Relaxed surfaces of CrFeV2 (Fm-3m)

Miller indices refer to the conventional cell with roughly a = 5.7 Å. A slab's termination, or an adsorbate's site, needn't be the most stable one. Unless it was free, the lattice is the bulk crystal's, which may come from another functional.

A (110) slab (7 Cr, 7 Fe and 14 V atoms), relaxed in PBEsol:
28
Lattice="4.0275 0 0 0 5.6958 0 0 0 26.6425" pbc="T T F"
V 2.014 1.433 7.311
V 2.014 4.262 7.311
Cr 0 0 7.371
Fe 0 2.848 7.433
Fe 2.014 0 9.287
V 0 1.418 9.281
Cr 2.014 2.848 9.299
V 0 4.278 9.281
Cr 0 0 11.314
V 2.014 1.426 11.313
Fe 0 2.848 11.308
V 2.014 4.269 11.313
Fe 2.014 0 13.321
V 0 1.422 13.321
Cr 2.014 2.848 13.321
V 0 4.274 13.321
Cr 0 0 15.328
V 2.014 1.426 15.33
Fe 0 2.848 15.335
V 2.014 4.269 15.33
Cr 2.014 2.848 17.344
Fe 2.014 0 17.355
V 0 1.418 17.361
V 0 4.278 17.361
Fe 0 2.848 19.21
Cr 0 0 19.272
V 2.014 1.433 19.331
V 2.014 4.262 19.331

A (111) slab (10 Cr, 10 Fe and 20 V atoms), relaxed in PBEsol:
40
Lattice="4.0275 0 0 0 6.9758 0 0 0 31.0022" pbc="T T F"
Cr 0 6.967 7.582
V 0 2.36 8.225
V 2.014 5.759 8.245
Fe 2.014 1.197 8.937
Fe 0 4.606 9.013
V 2.014 3.469 9.673
V 0 6.972 9.7
Cr 0 2.321 10.54
Cr 2.014 5.806 10.564
V 2.014 1.154 11.38
V 0 4.65 11.393
Fe 2.014 3.482 12.201
Fe 0 6.971 12.238
V 0 2.32 13.038
V 2.014 5.811 13.041
Cr 2.014 1.167 13.864
Cr 0 4.64 13.86
V 0 0 14.68
V 2.014 3.487 14.683
Fe 0 2.325 15.501
Fe 2.014 5.813 15.501
V 2.014 1.163 16.32
V 0 4.651 16.322
Cr 0 0.01 17.142
Cr 2.014 3.483 17.138
V 0 2.331 17.964
V 2.014 5.815 17.961
Fe 2.014 1.168 18.801
Fe 0 4.655 18.764
V 0 0.001 19.609
V 2.014 3.496 19.623
Cr 2.014 5.821 20.438
Cr 0 2.33 20.462
V 2.014 1.181 21.329
V 0 4.655 21.302
Fe 0 0.044 21.989
Fe 2.014 3.454 22.065
V 0 2.291 22.777
V 2.014 5.868 22.757
Cr 0 4.66 23.42

A (100) slab (5 Cr, 5 Fe and 10 V atoms), relaxed in PBEsol with the first 8 atoms held:
20
Lattice="4.0275 0 0 0 4.0275 0 0 0 27.3755" pbc="T T F"
V 2.014 0 11.552
V 0 2.014 11.552
Cr 0 0 12.976
Fe 2.014 2.014 12.976
V 2.014 0 14.4
V 0 2.014 14.4
Fe 0 0 15.824
Cr 2.014 2.014 15.824
Cr 0 0 7.409
Fe 2.014 2.014 7.514
V 2.014 0 8.668
V 0 2.014 8.668
Fe 0 0 10.155
Cr 2.014 2.014 10.18
V 2.014 0 17.23
V 0 2.014 17.23
Cr 0 0 18.7
Fe 2.014 2.014 18.702
V 2.014 0 20.005
V 0 2.014 20.005

A (331) slab (16 Cr, 16 Fe and 32 V atoms), relaxed in PBEsol:
64
Lattice="4.0275 0 0 0 17.5555 0 0 0 25.0136" pbc="T T F"
Cr 0 17.507 7.511
V 0 7.33 7.788
V 2.014 16.095 7.756
Fe 2.014 6.022 8.14
Fe 0 14.742 8.104
V 0 4.584 8.297
V 2.014 13.348 8.272
Cr 2.014 3.214 8.625
Cr 0 11.968 8.679
V 2.014 10.572 8.91
V 0 1.807 8.985
Fe 2.014 0.459 9.23
Fe 0 9.175 9.29
V 2.014 7.876 9.532
V 0 16.637 9.542
Cr 0 6.466 9.887
Cr 2.014 15.229 9.891
V 2.014 5.078 10.214
V 0 13.833 10.207
Fe 0 3.713 10.535
Fe 2.014 12.464 10.536
V 0 11.096 10.838
V 2.014 2.334 10.862
Cr 0 0.941 11.211
Cr 2.014 9.723 11.179
V 0 8.332 11.532
V 2.014 17.106 11.522
Fe 2.014 6.946 11.839
Fe 0 15.702 11.853
V 0 5.556 12.194
V 2.014 14.324 12.18
Cr 2.014 4.169 12.511
Cr 0 12.925 12.503
V 0 2.769 12.834
V 2.014 11.537 12.82
Fe 2.014 1.392 13.16
Fe 0 10.147 13.174
V 2.014 8.761 13.482
V 0 17.543 13.492
Cr 0 7.371 13.835
Cr 2.014 16.153 13.802
V 2.014 5.997 14.176
V 0 14.76 14.151
Fe 0 4.629 14.478
Fe 2.014 13.38 14.479
V 2.014 3.261 14.807
V 0 12.015 14.8
Cr 0 1.865 15.123
Cr 2.014 10.627 15.127
V 2.014 0.456 15.472
V 0 9.218 15.482
Fe 2.014 7.918 15.723
Fe 0 16.634 15.784
V 2.014 15.287 16.029
V 0 6.521 16.103
Cr 2.014 5.125 16.335
Cr 0 13.879 16.389
V 0 3.746 16.742
V 2.014 12.509 16.716
Fe 2.014 2.352 16.91
Fe 0 11.071 16.874
V 2.014 9.764 17.226
V 0 0.999 17.258
Cr 2.014 17.142 17.502

A (211) slab (9 Cr, 9 Fe and 18 V atoms), relaxed in PBEsol:
36
Lattice="4.0275 0 0 0 9.8653 0 0 0 23.8611" pbc="T T F"
V 2.014 0.921 7.383
Cr 2.014 3.322 7.43
V 2.014 5.799 7.436
Fe 2.014 8.256 7.535
Cr 0 0.071 8.425
V 0 2.495 8.438
Fe 0 4.989 8.441
V 0 7.425 8.389
Fe 2.014 1.62 9.6
V 2.014 4.054 9.582
Cr 2.014 6.535 9.584
V 2.014 9.048 9.581
Fe 0 8.206 10.724
V 0 0.822 10.77
Cr 0 3.264 10.783
V 0 5.724 10.751
Cr 2.014 0 11.931
Fe 2.014 4.933 11.931
V 2.014 7.389 11.905
V 2.014 2.477 11.956
Fe 0 1.659 13.137
V 0 4.142 13.11
Cr 0 6.601 13.078
V 0 9.044 13.091
V 2.014 0.817 14.28
Cr 2.014 3.331 14.277
V 2.014 5.812 14.279
Fe 2.014 8.246 14.262
Fe 0 4.876 15.42
V 0 7.37 15.423
Cr 0 9.794 15.436
V 0 2.44 15.472
Fe 2.014 1.609 16.327
V 2.014 4.067 16.425
Cr 2.014 6.543 16.431
V 2.014 8.944 16.478

A (210) slab (16 Cr, 16 Fe and 32 V atoms), relaxed in PBEsol:
64
Lattice="5.6958 0 0 0 12.7361 0 0 0 24.7489" pbc="T T F"
V 1.41 5.537 7.433
V 4.285 5.537 7.433
Cr 0 3.874 8.006
Fe 2.848 3.875 8.078
Fe 0 10.07 8.099
Cr 2.848 10.176 8.083
V 1.423 8.337 8.512
V 4.273 8.337 8.512
V 1.442 1.89 8.574
V 4.254 1.89 8.574
Cr 0 0.093 9.16
Fe 0 6.365 9.189
Cr 2.848 6.365 9.162
Fe 2.848 0.096 9.257
V 1.436 10.865 9.757
V 4.259 10.865 9.757
V 1.422 4.435 9.901
V 4.274 4.435 9.901
Cr 0 8.9 10.441
Fe 2.848 8.904 10.437
Fe 0 2.532 10.472
Cr 2.848 2.532 10.498
V 1.416 0.63 11.095
V 4.28 0.63 11.095
V 1.428 7.005 11.09
V 4.267 7.005 11.09
Fe 0 11.466 11.721
Cr 2.848 11.457 11.73
Cr 0 5.087 11.772
Fe 2.848 5.088 11.768
V 1.422 9.569 12.323
V 4.274 9.569 12.323
V 1.426 3.167 12.426
V 4.27 3.167 12.426
Cr 0 1.279 13.019
Fe 2.848 1.27 13.028
Fe 0 7.648 12.981
Cr 2.848 7.649 12.977
V 1.419 5.731 13.659
V 4.276 5.731 13.659
V 1.432 12.106 13.654
V 4.264 12.106 13.654
Fe 0 3.832 14.312
Cr 2.848 3.837 14.308
Cr 0 10.204 14.251
Fe 2.848 10.204 14.277
V 1.426 8.301 14.848
V 4.27 8.301 14.848
V 1.412 1.871 14.992
V 4.284 1.871 14.992
Fe 0 12.64 15.492
Cr 0 6.371 15.587
Fe 2.848 6.371 15.56
Cr 2.848 12.643 15.588
V 1.425 4.399 16.237
V 4.271 4.399 16.237
V 1.406 10.846 16.175
V 4.29 10.846 16.175
Fe 2.848 2.667 16.65
Cr 0 2.56 16.666
Fe 0 8.862 16.671
Cr 2.848 8.863 16.743
V 1.437 7.199 17.316
V 4.258 7.199 17.316
